Relaxed structures from a DFT study of S on Si's site at the single Shockley stacking fault (3,1) on (0001) in SiC (P63mc); 4H polytype

They can include metastable forms, forms that only their symmetry keeps from distorting, and reference structures, such as a clean host or a free molecule. Many lattices were held, and may come from another functional. Learned potentials proposed many of the starting structures, and made any amorphous part.

A periodic cell with the fault and a point defect at one site (144 C, 1 S and 143 Si atoms), relaxed in r2SCAN:
288
Lattice="9.2277 -5.3276 0 0 10.6552 0 -1.538 -0.8879 30.2142" pbc="T T T"
Si 7.68 -2.676 -0.002
Si 6.148 -0.007 0.003
Si 9.223 -0.007 -0.003
Si 4.616 2.665 0.001
Si 7.689 2.659 0.005
Si 3.069 5.328 0.003
Si 6.147 5.329 0.005
Si 9.187 5.304 0.036
Si 1.523 7.989 -0.002
Si 4.606 7.99 -0.003
C 9.083 5.244 1.837
C 7.674 -2.678 1.892
C 4.594 -2.644 1.893
C 3.115 0.011 1.905
C 6.159 -0.012 1.897
C 7.678 2.624 1.897
C 1.567 2.692 1.905
C 4.625 2.67 1.892
C 0.007 5.3 1.893
C 3.069 5.34 1.897
C 6.111 5.337 1.897
C 1.518 7.985 1.892
Si 7.694 -4.473 2.492
Si 3.041 -1.796 2.523
Si 6.144 -1.78 2.517
Si 4.656 0.911 2.537
Si 7.691 0.869 2.516
Si -0.035 3.532 2.523
Si 3.117 3.577 2.537
Si 6.162 3.558 2.509
Si 1.53 6.211 2.517
Si 4.598 6.226 2.516
Si -0.027 8.9 2.492
S 1.972 1.138 2.705
C 7.684 -4.441 4.395
C 3.073 -1.77 4.403
C 6.152 -1.776 4.405
C 1.572 0.908 4.441
C 4.636 0.889 4.418
C 7.698 0.882 4.406
C 0.004 3.547 4.402
C 3.088 3.571 4.418
C 6.157 3.555 4.405
C 1.538 6.217 4.405
C 4.612 6.226 4.406
C -0.005 8.876 4.395
Si 6.153 -3.551 5.031
Si 1.526 -0.914 5.021
Si 4.622 -0.885 5.038
Si 7.689 -0.888 5.037
Si -0.028 1.778 5.021
Si 6.17 1.78 5.041
Si 1.544 4.446 5.038
Si 7.694 4.443 5.029
Si 4.626 4.454 5.041
Si 0.002 7.105 5.031
Si 3.075 7.103 5.037
Si 3.124 1.804 5.053
C 6.159 -3.547 6.927
C 1.544 -0.875 6.914
C 4.62 -0.884 6.931
C 7.696 -0.886 6.929
C 0.014 1.775 6.914
C 3.096 1.788 6.942
C 6.163 1.781 6.933
C 1.544 4.443 6.931
C 4.623 4.448 6.933
C 7.695 4.443 6.926
C 0.007 7.108 6.927
C 3.08 7.109 6.929
Si 7.697 -4.439 7.548
Si 3.082 -1.77 7.549
Si 1.553 0.897 7.55
Si 0.008 3.555 7.549
Si 0.004 8.885 7.548
Si 6.158 -1.773 7.553
Si 4.627 0.893 7.559
Si 7.699 0.892 7.554
Si 3.086 3.561 7.559
Si 6.16 3.557 7.555
Si 1.543 6.221 7.553
Si 4.621 6.223 7.554
C 7.697 -4.435 9.436
C 3.079 -1.771 9.437
C 6.158 -1.772 9.44
C 1.545 0.892 9.436
C 4.622 0.891 9.444
C 7.697 0.891 9.441
C 0.006 3.553 9.437
C 3.083 3.558 9.444
C 6.159 3.556 9.441
C 1.544 6.219 9.44
C 4.62 6.221 9.441
C 0.007 8.884 9.436
Si 4.619 -2.659 10.07
Si 7.695 -2.66 10.07
Si 0.006 0.004 10.069
Si 3.082 0.004 10.071
Si 6.159 0.003 10.073
Si 1.544 2.668 10.071
Si 4.621 2.668 10.073
Si 7.697 2.668 10.07
Si 0.006 5.33 10.07
Si 3.082 5.333 10.073
Si 6.158 5.333 10.07
Si 1.543 7.995 10.07
C 4.618 -2.66 11.964
C 7.694 -2.661 11.963
C 0.005 0.003 11.963
C 3.08 0.003 11.964
C 6.157 0.003 11.966
C 1.542 2.667 11.964
C 4.619 2.667 11.965
C 7.695 2.667 11.963
C 0.005 5.33 11.963
C 3.081 5.331 11.965
C 6.157 5.331 11.963
C 1.542 7.995 11.963
Si 7.694 -4.437 12.588
Si 3.08 -1.773 12.589
Si 6.156 -1.773 12.589
Si 1.542 0.891 12.588
Si 4.618 0.891 12.589
Si 7.695 0.891 12.589
Si 0.004 3.554 12.588
Si 3.08 3.555 12.589
Si 6.157 3.555 12.588
Si 1.542 6.219 12.589
Si 4.618 6.219 12.589
Si 0.005 8.883 12.588
C 7.693 -4.437 14.476
C 3.079 -1.774 14.476
C 6.155 -1.774 14.476
C 1.541 0.89 14.476
C 4.617 0.89 14.476
C 7.693 0.89 14.476
C 0.003 3.554 14.476
C 3.079 3.554 14.476
C 6.155 3.554 14.476
C 1.541 6.218 14.476
C 4.617 6.218 14.476
C 0.003 8.882 14.476
Si 6.154 -3.55 15.103
Si 1.54 -0.886 15.102
Si 4.616 -0.886 15.102
Si 7.692 -0.886 15.102
Si 0.003 1.778 15.102
Si 3.078 1.778 15.102
Si 6.154 1.778 15.102
Si 1.54 4.442 15.102
Si 4.617 4.442 15.102
Si 7.692 4.442 15.102
Si 0.003 7.106 15.102
Si 3.078 7.105 15.102
C 6.153 -3.551 16.99
C 1.539 -0.887 16.99
C 4.615 -0.887 16.99
C 7.69 -0.887 16.99
C 0.001 1.777 16.99
C 3.077 1.777 16.99
C 6.153 1.777 16.99
C 1.539 4.441 16.99
C 4.615 4.441 16.99
C 7.691 4.441 16.99
C 0.001 7.105 16.99
C 3.077 7.104 16.99
Si 4.614 -2.663 17.621
Si 7.69 -2.663 17.621
Si 0 0.001 17.621
Si 3.076 0.001 17.621
Si 6.152 0.001 17.621
Si 1.538 2.665 17.621
Si 4.614 2.665 17.621
Si 7.69 2.665 17.621
Si 0 5.328 17.621
Si 3.076 5.328 17.621
Si 6.152 5.328 17.621
Si 1.538 7.992 17.621
C 4.612 -2.665 19.513
C 7.688 -2.665 19.513
C -0.002 -0.001 19.513
C 3.074 -0.001 19.513
C 6.15 -0.001 19.513
C 1.536 2.663 19.513
C 4.612 2.663 19.513
C 7.688 2.663 19.513
C -0.002 5.327 19.513
C 3.074 5.327 19.513
C 6.15 5.327 19.513
C 1.536 7.991 19.513
Si 6.15 -3.553 20.143
Si 1.536 -0.889 20.143
Si 4.611 -0.889 20.143
Si 7.687 -0.889 20.143
Si -0.002 1.775 20.143
Si 3.074 1.775 20.143
Si 6.149 1.775 20.143
Si 1.536 4.438 20.143
Si 4.612 4.439 20.143
Si 7.688 4.439 20.143
Si -0.002 7.102 20.143
Si 3.074 7.102 20.143
C 6.148 -3.554 22.036
C 1.534 -0.89 22.036
C 4.609 -0.89 22.035
C 7.685 -0.89 22.036
C -0.004 1.774 22.036
C 3.072 1.773 22.036
C 6.148 1.773 22.036
C 1.534 4.437 22.035
C 4.61 4.437 22.036
C 7.686 4.437 22.035
C -0.004 7.101 22.036
C 3.072 7.101 22.036
Si 4.609 -2.666 22.66
Si 7.685 -2.666 22.661
Si -0.004 -0.002 22.661
Si 3.071 -0.002 22.661
Si 6.147 -0.003 22.661
Si 1.534 2.661 22.661
Si 4.609 2.661 22.661
Si 7.686 2.661 22.66
Si -0.004 5.325 22.66
Si 3.071 5.325 22.66
Si 6.148 5.325 22.66
Si 1.534 7.989 22.661
C 4.608 -2.667 24.547
C 7.685 -2.667 24.548
C -0.005 -0.003 24.548
C 3.07 -0.003 24.549
C 6.146 -0.004 24.547
C 1.533 2.66 24.549
C 4.608 2.66 24.548
C 7.685 2.66 24.547
C -0.005 5.324 24.547
C 3.07 5.324 24.547
C 6.146 5.325 24.547
C 1.533 7.988 24.548
Si 7.685 -4.444 25.179
Si 3.071 -1.779 25.179
Si 6.147 -1.78 25.179
Si 1.532 0.884 25.181
Si 4.608 0.884 25.18
Si 7.684 0.883 25.177
Si -0.005 3.548 25.179
Si 3.071 3.548 25.18
Si 6.147 3.548 25.178
Si 1.532 6.212 25.179
Si 4.607 6.212 25.177
Si -0.006 8.876 25.179
C 7.683 -4.444 27.072
C 3.07 -1.779 27.074
C 6.146 -1.782 27.073
C 1.53 0.883 27.077
C 4.607 0.884 27.075
C 7.683 0.88 27.067
C -0.005 3.547 27.073
C 3.069 3.547 27.075
C 6.146 3.548 27.069
C 1.53 6.213 27.073
C 4.604 6.213 27.067
C -0.007 8.875 27.072
Si 4.607 -2.669 27.696
Si 7.685 -2.67 27.695
Si -0.012 -0.007 27.7
Si 3.069 -0.004 27.699
Si 6.147 -0.005 27.697
Si 1.532 2.66 27.699
Si 4.611 2.662 27.698
Si 7.682 2.656 27.695
Si -0.008 5.324 27.696
Si 3.069 5.325 27.697
Si 6.141 5.325 27.695
Si 1.531 7.989 27.695
C 4.607 -2.668 29.584
C 7.686 -2.671 29.588
C -0.023 -0.013 29.595
C 3.065 -0.005 29.593
C 6.145 -0.008 29.583
C 1.528 2.657 29.593
C 4.611 2.662 29.584
C 7.684 2.65 29.568
C -0.007 5.323 29.584
C 3.066 5.326 29.583
C 6.137 5.329 29.568
C 1.53 7.992 29.588
Si 1.512 -0.886 30.194
Si -0.011 1.753 30.194

A periodic cell with the fault and a point defect at one site (144 C, 1 S and 143 Si atoms), relaxed in r2SCAN:
288
Lattice="9.2277 -5.3276 0 0 10.6552 0 -1.538 -0.8879 30.2142" pbc="T T T"
C 0.042 0.023 1.809
C 3.037 0.023 1.809
C 1.539 2.618 1.809
C 7.686 -2.661 1.886
C 4.599 -2.647 1.89
C 6.13 0.006 1.89
C 4.62 2.667 1.887
C 7.707 2.68 1.89
C 0.007 5.306 1.89
C 3.071 5.306 1.89
C 6.175 5.334 1.89
C 1.539 7.986 1.887
S 1.539 0.889 2.344
Si 7.7 -4.417 2.541
Si 3.054 -1.779 2.541
Si 6.143 -1.77 2.53
Si 4.606 0.91 2.541
Si 7.691 0.888 2.527
Si -0.014 3.534 2.541
Si 3.092 3.534 2.541
Si 6.162 3.558 2.531
Si 1.539 6.205 2.53
Si 4.615 6.216 2.527
Si 0.025 8.876 2.541
C 7.705 -4.436 4.416
C 3.068 -1.764 4.415
C 6.15 -1.774 4.411
C 4.6 0.891 4.416
C 7.69 0.889 4.406
C 0.006 3.54 4.415
C 3.072 3.539 4.416
C 6.155 3.554 4.412
C 1.539 6.214 4.411
C 4.614 6.216 4.406
C 0.01 8.891 4.416
C 1.538 0.889 4.9
Si 6.156 -3.553 5.05
Si 7.693 -0.889 5.05
Si 6.149 1.775 5.05
Si 3.076 7.108 5.05
Si 1.539 -0.877 5.13
Si 4.608 -0.884 5.057
Si 0.009 1.772 5.129
Si 3.068 1.772 5.13
Si 1.538 4.433 5.057
Si 4.612 4.438 5.05
Si 7.697 4.444 5.058
Si 0.001 7.108 5.05
C 6.143 -3.549 6.939
C 4.607 -0.884 6.949
C 7.683 -0.881 6.939
C 6.16 1.779 6.94
C 1.538 4.433 6.949
C 4.62 4.447 6.94
C 7.696 4.444 6.949
C -0.003 7.096 6.94
C 3.078 7.095 6.94
C 1.538 -0.954 7.009
C -0.058 1.81 7.009
C 3.134 1.81 7.009
Si 1.538 0.889 7.477
Si 7.676 -4.43 7.594
Si 3.075 -1.792 7.594
Si 6.148 -1.773 7.567
Si 4.628 0.897 7.594
Si 7.689 0.889 7.566
Si -0.015 3.56 7.594
Si 3.09 3.56 7.594
Si 6.155 3.554 7.567
Si 1.538 6.212 7.567
Si 4.614 6.216 7.566
Si 0 8.864 7.594
C 1.538 0.889 9.43
C 7.679 -4.445 9.472
C 3.085 -1.781 9.472
C 6.154 -1.777 9.455
C 4.623 0.883 9.472
C 7.689 0.889 9.456
C 0 3.564 9.472
C 3.075 3.564 9.472
C 6.148 3.551 9.455
C 1.537 6.22 9.455
C 4.613 6.216 9.456
C -0.01 8.875 9.472
Si 4.619 -2.664 10.091
Si 7.691 -2.664 10.087
Si 0.007 0.005 10.077
Si 3.068 0.005 10.077
Si 6.155 -0.003 10.091
Si 1.538 2.657 10.077
Si 4.612 2.664 10.087
Si 7.684 2.663 10.091
Si 0.001 5.334 10.091
Si 3.074 5.334 10.091
Si 6.148 5.325 10.091
Si 1.537 7.994 10.087
C 4.617 -2.664 11.983
C 7.689 -2.663 11.98
C 0 0.001 11.976
C 3.075 0.001 11.976
C 6.155 -0.002 11.983
C 1.537 2.664 11.976
C 4.613 2.665 11.98
C 7.685 2.663 11.983
C 0 5.333 11.983
C 3.075 5.333 11.983
C 6.148 5.326 11.983
C 1.537 7.993 11.98
Si 7.69 -4.44 12.596
Si 3.076 -1.774 12.596
Si 6.154 -1.776 12.602
Si 1.537 0.889 12.596
Si 4.613 0.887 12.596
Si 7.689 0.889 12.603
Si 0.001 3.553 12.596
Si 3.074 3.553 12.596
Si 6.149 3.552 12.602
Si 1.537 6.219 12.602
Si 4.613 6.217 12.603
Si -0.002 8.882 12.597
C 7.689 -4.439 14.486
C 3.076 -1.775 14.486
C 6.152 -1.775 14.489
C 1.538 0.889 14.486
C 4.613 0.888 14.486
C 7.689 0.889 14.49
C 0 3.553 14.486
C 3.075 3.553 14.486
C 6.151 3.552 14.489
C 1.537 6.217 14.489
C 4.613 6.217 14.49
C -0.001 8.881 14.486
Si 6.152 -3.551 15.108
Si 1.537 -0.887 15.106
Si 4.613 -0.887 15.107
Si 7.69 -0.888 15.108
Si 0 1.777 15.106
Si 3.075 1.777 15.106
Si 6.151 1.776 15.108
Si 1.538 4.44 15.107
Si 4.613 4.44 15.108
Si 7.689 4.441 15.107
Si 0 7.105 15.109
Si 3.075 7.105 15.108
C 6.152 -3.551 16.997
C 1.538 -0.887 16.996
C 4.614 -0.887 16.996
C 7.69 -0.888 16.997
C 0 1.776 16.995
C 3.076 1.776 16.995
C 6.151 1.776 16.997
C 1.538 4.44 16.996
C 4.613 4.44 16.997
C 7.689 4.44 16.996
C 0 7.105 16.997
C 3.076 7.105 16.997
Si 4.614 -2.663 17.621
Si 7.69 -2.664 17.621
Si 0 0.001 17.62
Si 3.076 0.001 17.621
Si 6.152 0 17.621
Si 1.538 2.664 17.621
Si 4.613 2.664 17.621
Si 7.689 2.664 17.621
Si 0 5.328 17.621
Si 3.075 5.328 17.621
Si 6.151 5.328 17.621
Si 1.538 7.993 17.621
C 4.614 -2.664 19.514
C 7.689 -2.664 19.514
C -0.001 0 19.514
C 3.076 0 19.514
C 6.151 0 19.514
C 1.538 2.664 19.514
C 4.613 2.663 19.514
C 7.689 2.664 19.514
C 0 5.328 19.514
C 3.075 5.328 19.514
C 6.151 5.327 19.514
C 1.538 7.991 19.514
Si 6.151 -3.552 20.138
Si 1.538 -0.888 20.137
Si 4.614 -0.888 20.137
Si 7.689 -0.888 20.137
Si 0 1.776 20.138
Si 3.075 1.776 20.138
Si 6.151 1.775 20.137
Si 1.538 4.44 20.137
Si 4.613 4.439 20.137
Si 7.689 4.439 20.137
Si -0.001 7.103 20.138
Si 3.076 7.103 20.137
C 6.151 -3.553 22.031
C 1.538 -0.889 22.031
C 4.614 -0.889 22.03
C 7.689 -0.888 22.03
C -0.001 1.776 22.031
C 3.075 1.775 22.031
C 6.151 1.775 22.03
C 1.537 4.439 22.03
C 4.613 4.438 22.03
C 7.689 4.439 22.031
C 0 7.103 22.031
C 3.076 7.102 22.03
Si 4.613 -2.665 22.649
Si 7.689 -2.664 22.649
Si 0 -0.001 22.648
Si 3.076 -0.001 22.649
Si 6.151 -0.001 22.649
Si 1.538 2.664 22.649
Si 4.613 2.663 22.65
Si 7.689 2.662 22.649
Si 0 5.327 22.649
Si 3.076 5.327 22.649
Si 6.15 5.326 22.649
Si 1.538 7.99 22.649
C 4.613 -2.665 24.537
C 7.689 -2.663 24.537
C 0 -0.001 24.535
C 3.078 -0.001 24.537
C 6.152 -0.001 24.537
C 1.539 2.665 24.537
C 4.614 2.663 24.538
C 7.689 2.661 24.536
C 0 5.326 24.537
C 3.076 5.326 24.537
C 6.15 5.326 24.536
C 1.539 7.989 24.537
Si 7.688 -4.439 25.157
Si 3.077 -1.777 25.163
Si 6.15 -1.776 25.164
Si 1.541 0.888 25.157
Si 4.616 0.888 25.164
Si 7.69 0.884 25.164
Si 0 3.551 25.163
Si 3.078 3.552 25.164
Si 6.152 3.551 25.163
Si 1.538 6.212 25.164
Si 4.612 6.216 25.164
Si 0 8.876 25.157
C 7.687 -4.438 27.048
C 1.543 0.89 27.048
C 0.001 8.875 27.048
C 3.076 -1.776 27.059
C 6.148 -1.774 27.059
C 4.62 0.89 27.059
C 7.691 0.882 27.059
C 0.001 3.55 27.059
C 3.082 3.554 27.059
C 6.154 3.552 27.059
C 1.539 6.21 27.058
C 4.611 6.218 27.059
Si 0.001 0 27.645
Si 4.613 -2.663 27.684
Si 7.685 -2.663 27.669
Si 3.082 0.004 27.67
Si 6.153 0 27.686
Si 1.545 2.665 27.669
Si 4.617 2.665 27.684
Si 7.692 2.657 27.669
Si 0.001 5.325 27.684
Si 3.077 5.327 27.686
Si 6.148 5.331 27.669
Si 1.538 7.985 27.669
C 0.002 0 29.526
C 4.612 -2.662 29.576
C 7.683 -2.662 29.556
C 3.083 0.006 29.557
C 6.153 0 29.58
C 1.548 2.666 29.557
C 4.619 2.666 29.576
C 7.693 2.656 29.557
C 0.002 5.324 29.576
C 3.078 5.328 29.58
C 6.147 5.334 29.557
C 1.537 7.983 29.556
Si 1.543 -0.89 30.13
Si 0.002 1.781 30.13
Si 7.687 4.438 30.13
Si 6.151 -3.55 30.201
Si 3.074 -3.549 30.206
Si 4.611 -0.886 30.206
Si 3.08 1.778 30.201
Si 6.157 1.778 30.207
Si -1.536 4.436 30.206
Si 1.539 4.436 30.206
Si 4.619 4.441 30.206
Si 0.001 7.101 30.201

A periodic cell with the fault and a point defect at one site (144 C, 1 S and 143 Si atoms), relaxed in r2SCAN:
288
Lattice="9.2277 -5.3276 0 0 10.6552 0 -1.538 -0.8879 30.2142" pbc="T T T"
Si 6.142 -0.012 0.001
Si 9.216 -0.01 -0.002
Si 4.611 2.663 0.004
Si 7.684 2.656 0.007
Si 3.06 5.326 0.001
Si 6.141 5.328 0.007
Si 9.141 5.278 0.003
Si 4.599 7.988 -0.002
C 8.893 5.136 1.75
C 7.675 -2.684 1.889
C 4.585 -2.644 1.894
C 6.148 -0.027 1.896
C 3.112 0.051 1.938
C 7.656 2.586 1.899
C 1.6 2.672 1.938
C 4.62 2.668 1.899
C 0.002 5.294 1.894
C 3.05 5.339 1.896
C 6.066 5.339 1.899
C 1.513 7.99 1.889
Si 7.646 -4.484 2.479
Si 3.04 -1.784 2.525
Si 6.14 -1.789 2.515
Si 7.68 0.846 2.518
Si 4.667 0.912 2.539
Si -0.026 3.527 2.525
Si 3.123 3.588 2.539
Si 6.159 3.557 2.508
Si 1.52 6.213 2.515
Si 4.572 6.229 2.518
Si -0.061 8.865 2.479
S 1.738 1.005 2.611
C 7.694 -4.439 4.388
C 3.08 -1.767 4.404
C 6.156 -1.774 4.405
C 1.618 0.935 4.412
C 4.643 0.898 4.419
C 7.701 0.882 4.408
C 0.009 3.552 4.404
C 3.098 3.573 4.419
C 6.162 3.559 4.405
C 1.541 6.22 4.405
C 4.613 6.23 4.409
C 0.002 8.885 4.389
Si 6.16 -3.548 5.03
Si 1.539 -0.9 5.015
Si 4.627 -0.881 5.038
Si 7.693 -0.886 5.038
Si -0.012 1.784 5.015
Si 6.178 1.785 5.042
Si 1.549 4.449 5.038
Si 7.7 4.447 5.025
Si 4.634 4.459 5.042
Si 0.006 7.11 5.03
Si 3.078 7.107 5.038
Si 3.141 1.814 5.065
C 6.164 -3.545 6.926
C 1.548 -0.869 6.909
C 4.625 -0.88 6.93
C 7.701 -0.885 6.93
C 0.021 1.776 6.909
C 3.101 1.791 6.944
C 6.168 1.783 6.934
C 1.549 4.446 6.93
C 7.699 4.446 6.923
C 4.628 4.451 6.934
C 0.011 7.112 6.926
C 3.083 7.113 6.929
Si 7.702 -4.437 7.545
Si 3.086 -1.766 7.548
Si 1.556 0.899 7.549
Si 0.013 3.556 7.548
Si 0.008 8.889 7.545
Si 6.163 -1.771 7.553
Si 4.633 0.895 7.561
Si 7.704 0.894 7.554
Si 3.091 3.566 7.561
Si 6.165 3.56 7.555
Si 1.547 6.224 7.553
Si 4.625 6.226 7.554
C 7.701 -4.433 9.434
C 3.082 -1.768 9.435
C 6.161 -1.77 9.439
C 1.548 0.894 9.435
C 4.626 0.893 9.444
C 7.701 0.892 9.44
C 0.009 3.554 9.435
C 3.086 3.56 9.444
C 6.163 3.558 9.44
C 1.547 6.221 9.439
C 4.623 6.223 9.44
C 0.011 8.886 9.434
Si 4.622 -2.657 10.07
Si 7.699 -2.659 10.069
Si 0.01 0.006 10.068
Si 3.085 0.006 10.07
Si 6.163 0.005 10.073
Si 1.548 2.67 10.07
Si 4.625 2.67 10.073
Si 7.701 2.669 10.069
Si 0.01 5.331 10.07
Si 3.085 5.335 10.073
Si 6.162 5.334 10.069
Si 1.546 7.997 10.069
C 4.62 -2.659 11.963
C 7.696 -2.66 11.962
C 0.007 0.004 11.961
C 3.082 0.004 11.963
C 6.159 0.003 11.965
C 1.545 2.667 11.963
C 4.621 2.668 11.965
C 7.698 2.667 11.962
C 0.007 5.33 11.963
C 3.083 5.332 11.965
C 6.159 5.332 11.962
C 1.544 7.995 11.962
Si 7.697 -4.436 12.588
Si 3.082 -1.772 12.588
Si 6.158 -1.772 12.588
Si 1.544 0.891 12.588
Si 4.62 0.891 12.589
Si 7.697 0.891 12.588
Si 0.006 3.554 12.588
Si 3.083 3.555 12.589
Si 6.159 3.556 12.588
Si 1.544 6.219 12.588
Si 4.621 6.22 12.588
Si 0.007 8.883 12.588
C 7.694 -4.438 14.475
C 3.08 -1.774 14.475
C 6.156 -1.774 14.476
C 1.542 0.89 14.475
C 4.618 0.89 14.476
C 7.695 0.89 14.475
C 0.004 3.553 14.475
C 3.08 3.553 14.476
C 6.157 3.554 14.475
C 1.542 6.217 14.476
C 4.619 6.217 14.475
C 0.005 8.881 14.475
Si 6.156 -3.55 15.102
Si 1.542 -0.887 15.102
Si 4.617 -0.887 15.102
Si 7.693 -0.886 15.102
Si 0.004 1.777 15.102
Si 3.079 1.777 15.102
Si 6.156 1.777 15.102
Si 1.542 4.441 15.102
Si 4.618 4.441 15.102
Si 7.694 4.441 15.102
Si 0.004 7.105 15.102
Si 3.08 7.105 15.102
C 6.153 -3.552 16.989
C 1.539 -0.888 16.989
C 4.615 -0.888 16.989
C 7.691 -0.888 16.989
C 0.001 1.776 16.989
C 3.077 1.775 16.989
C 6.153 1.776 16.989
C 1.539 4.439 16.989
C 4.615 4.439 16.989
C 7.691 4.439 16.989
C 0.001 7.103 16.989
C 3.077 7.103 16.989
Si 4.614 -2.665 17.62
Si 7.69 -2.664 17.62
Si 0.001 -0.001 17.62
Si 3.076 -0.001 17.621
Si 6.152 -0.001 17.62
Si 1.538 2.663 17.62
Si 4.614 2.663 17.62
Si 7.69 2.663 17.621
Si 0 5.327 17.62
Si 3.076 5.327 17.62
Si 6.152 5.327 17.621
Si 1.539 7.991 17.621
C 4.611 -2.666 19.512
C 7.687 -2.666 19.512
C -0.003 -0.002 19.512
C 3.073 -0.003 19.512
C 6.149 -0.002 19.512
C 1.535 2.661 19.512
C 4.611 2.661 19.512
C 7.687 2.661 19.513
C -0.003 5.325 19.512
C 3.073 5.325 19.512
C 6.149 5.325 19.512
C 1.535 7.989 19.512
Si 6.148 -3.554 20.143
Si 1.534 -0.891 20.143
Si 4.61 -0.891 20.143
Si 7.686 -0.891 20.143
Si -0.004 1.773 20.143
Si 3.072 1.773 20.143
Si 6.148 1.773 20.143
Si 1.534 4.436 20.143
Si 4.61 4.437 20.143
Si 7.687 4.437 20.143
Si -0.003 7.1 20.143
Si 3.072 7.1 20.143
C 6.145 -3.556 22.035
C 1.531 -0.892 22.035
C 4.606 -0.892 22.034
C 7.682 -0.892 22.035
C -0.007 1.772 22.035
C 3.068 1.771 22.035
C 6.145 1.771 22.035
C 1.531 4.434 22.034
C 4.607 4.435 22.035
C 7.683 4.436 22.035
C -0.007 7.099 22.035
C 3.069 7.099 22.035
Si 4.606 -2.667 22.66
Si 7.682 -2.668 22.661
Si -0.007 -0.004 22.66
Si 3.068 -0.004 22.661
Si 6.143 -0.005 22.66
Si 1.531 2.659 22.661
Si 4.606 2.659 22.661
Si 7.683 2.659 22.66
Si -0.007 5.322 22.66
Si 3.067 5.322 22.66
Si 6.144 5.323 22.66
Si 1.531 7.987 22.661
C 4.604 -2.667 24.546
C 7.681 -2.669 24.547
C -0.009 -0.005 24.547
C 3.065 -0.005 24.549
C 6.14 -0.007 24.546
C 1.528 2.657 24.549
C 4.603 2.658 24.547
C 7.68 2.658 24.546
C -0.008 5.321 24.546
C 3.064 5.322 24.546
C 6.141 5.323 24.546
C 1.529 7.987 24.547
Si 7.681 -4.445 25.179
Si 3.066 -1.78 25.18
Si 6.143 -1.783 25.18
Si 1.527 0.882 25.183
Si 4.603 0.882 25.181
Si 7.679 0.879 25.174
Si -0.009 3.546 25.18
Si 3.065 3.546 25.181
Si 6.141 3.546 25.177
Si 1.527 6.212 25.18
Si 4.6 6.211 25.174
Si -0.01 8.875 25.179
C 7.678 -4.447 27.071
C 3.064 -1.78 27.075
C 6.142 -1.787 27.076
C 1.522 0.88 27.08
C 4.601 0.881 27.077
C 7.676 0.873 27.06
C -0.01 3.544 27.075
C 3.063 3.545 27.077
C 6.14 3.545 27.065
C 1.523 6.213 27.076
C 4.593 6.212 27.06
C -0.013 8.874 27.071
Si 4.601 -2.673 27.696
Si 7.681 -2.674 27.699
Si -0.019 -0.01 27.706
Si 3.063 -0.005 27.702
Si 6.14 -0.01 27.697
Si 7.677 2.646 27.684
Si 1.526 2.656 27.702
Si 4.606 2.66 27.7
Si -0.015 5.322 27.696
Si 3.061 5.324 27.697
Si 6.129 5.326 27.684
Si 1.524 7.991 27.699
C 7.678 2.631 29.547
C 6.117 5.335 29.547
C 4.6 -2.671 29.584
C 7.686 -2.676 29.597
C -0.038 -0.021 29.606
C 3.059 -0.006 29.598
C 6.138 -0.014 29.584
C 1.523 2.653 29.598
C 4.606 2.661 29.588
C -0.014 5.32 29.584
C 3.056 5.324 29.584
C 1.524 7.995 29.597
Si 6.138 -3.569 30.207
Si 1.506 -0.881 30.206
Si -0.011 1.746 30.206
Si -0.022 7.101 30.207
